Relaxed crystal structures

FeGeF6 (R-3), relaxed in r2SCAN:
{"group": "R-3", "cell": {"a": 4.982, "c": 13.562}, "sites": [["Fe", "3a", 0, 0, 0], ["Ge", "3b", 0, 0, 0.5], ["F", "18f", 0.0243, 0.387, 0.2435]]}
